Relaxed structures: P-3m1 SrMg2As2(0001) on Fm-3m Cs2PbCl6(111)

3 cells of SrMg2As2(0001) on 1 of Cs2PbCl6(111), with [01-10] along [10-1]; the film is strained by −3.8% and −3.8% in the plane and +2.2% along its normal. The learned potential PET-MAD placed the film on the substrate, for up to three pairs of terminations. DFT then relaxed up to 6 Å on each side of the interface, with the rest of the substrate held and the rest of the film rigid, and the same atoms of each slab alone.

The interface (18 As, 24 Cl, 8 Cs, 18 Mg, 4 Pb and 9 Sr atoms), relaxed in r2SCAN+rVV10:
81
Lattice="7.3373 0 0 -3.6687 6.3543 0 0 0 60.48" pbc="T T F"
Cl 1.806 1.052 7.83
Cl 5.523 1.052 7.836
Cl 3.66 4.272 7.828
Cs 0 4.238 7.917
Pb -0.001 0.006 9.268
Cl -0.002 2.07 10.766
Cs 3.668 2.123 10.84
Cl -1.884 5.326 10.762
Cl 1.88 5.327 10.762
Cs 0 0 13.828
Cl 3.669 0.041 13.857
Cl 1.87 3.157 13.857
Cl 5.468 3.157 13.857
Pb 3.669 2.118 15.326
Cl 1.87 1.079 16.795
Cl 5.468 1.079 16.795
Cs 0 4.236 16.823
Cl 3.669 4.195 16.795
Cs 3.669 2.118 19.819
Cl 0 2.159 19.848
Cl -1.799 5.275 19.848
Cl 1.799 5.275 19.848
Pb 0 4.236 21.317
Cs 0 0 22.814
Cl -1.799 3.198 22.786
Cl 1.799 3.198 22.786
Cl 0 6.314 22.786
Cs 0.005 4.217 25.706
Cl 1.884 0.999 25.841
Cl 5.522 1.094 25.848
Cl 3.618 4.188 25.841
Pb 3.677 6.324 27.377
Cs 3.671 2.087 28.441
Cl 0.418 2.164 29.527
Cl -1.962 4.85 29.526
Cl 1.548 5.567 29.502
Mg 1.101 2.035 31.727
Mg -2.367 4.279 31.725
Mg 1.302 6.166 31.717
As 3.681 2.045 32.683
As 0.014 4.162 32.983
As 3.678 6.278 32.973
Sr 6.09 2.042 34.838
Sr 2.479 4.13 34.839
Sr -1.194 6.313 34.837
As 1.234 2.044 36.877
As 4.906 4.164 36.877
As 1.237 6.278 36.877
Mg 3.682 2.044 37.703
Mg 0.013 4.162 37.703
Mg 3.682 6.28 37.703
Mg 1.235 2.044 39.6
Mg 4.903 4.162 39.6
Mg 1.235 6.28 39.6
As 3.682 2.045 40.441
As 0.013 4.163 40.441
As 3.682 6.281 40.441
Sr 6.128 2.044 42.427
Sr 2.459 4.162 42.427
Sr -1.209 6.281 42.427
As 1.237 2.045 44.412
As 4.905 4.163 44.412
As 1.237 6.281 44.412
Mg 3.682 2.044 45.253
Mg 0.013 4.162 45.253
Mg 3.682 6.28 45.253
Mg 1.235 2.044 47.149
Mg 4.903 4.162 47.149
Mg 1.235 6.28 47.149
As 3.682 2.045 47.991
As 0.013 4.163 47.991
As 3.682 6.281 47.991
Sr 6.128 2.047 49.962
Sr 2.459 4.165 49.962
Sr -1.209 6.283 49.962
As 1.232 2.044 52.005
As 4.901 4.162 52.005
As 1.232 6.28 52.005
Mg 3.676 2.045 52.691
Mg 0.008 4.163 52.691
Mg 3.676 6.281 52.691

The strained slab of P-3m1 SrMg2As2(0001) alone (18 As, 18 Mg and 9 Sr atoms), relaxed in r2SCAN+rVV10:
45
Lattice="7.3373 0 0 -3.6687 6.3543 0 0 0 33.6" pbc="T T F"
Mg 1.236 2.038 6.537
Mg 4.903 4.156 6.538
Mg 1.234 6.273 6.535
As 3.682 2.034 7.229
As 0.013 4.154 7.22
As 3.68 6.272 7.223
Sr 6.127 2.036 9.264
Sr 2.457 4.154 9.266
Sr -1.211 6.271 9.265
As 1.236 2.036 11.234
As 4.904 4.154 11.234
As 1.234 6.273 11.234
Mg 3.681 2.037 12.078
Mg 0.012 4.155 12.078
Mg 3.681 6.273 12.078
Mg 1.234 2.037 13.974
Mg 4.903 4.155 13.974
Mg 1.234 6.273 13.974
As 3.681 2.037 14.816
As 0.012 4.155 14.816
As 3.681 6.273 14.816
Sr 6.127 2.037 16.802
Sr 2.459 4.155 16.802
Sr -1.21 6.273 16.802
As 1.236 2.038 18.787
As 4.904 4.156 18.787
As 1.236 6.274 18.787
Mg 3.681 2.037 19.628
Mg 0.012 4.155 19.628
Mg 3.681 6.273 19.628
Mg 1.234 2.037 21.524
Mg 4.903 4.155 21.524
Mg 1.234 6.273 21.524
As 3.681 2.037 22.366
As 0.012 4.155 22.366
As 3.681 6.273 22.366
Sr 6.127 2.04 24.337
Sr 2.459 4.158 24.337
Sr -1.21 6.276 24.337
As 1.231 2.037 26.38
As 4.9 4.155 26.38
As 1.231 6.273 26.38
Mg 3.676 2.037 27.065
Mg 0.007 4.155 27.065
Mg 3.676 6.274 27.065
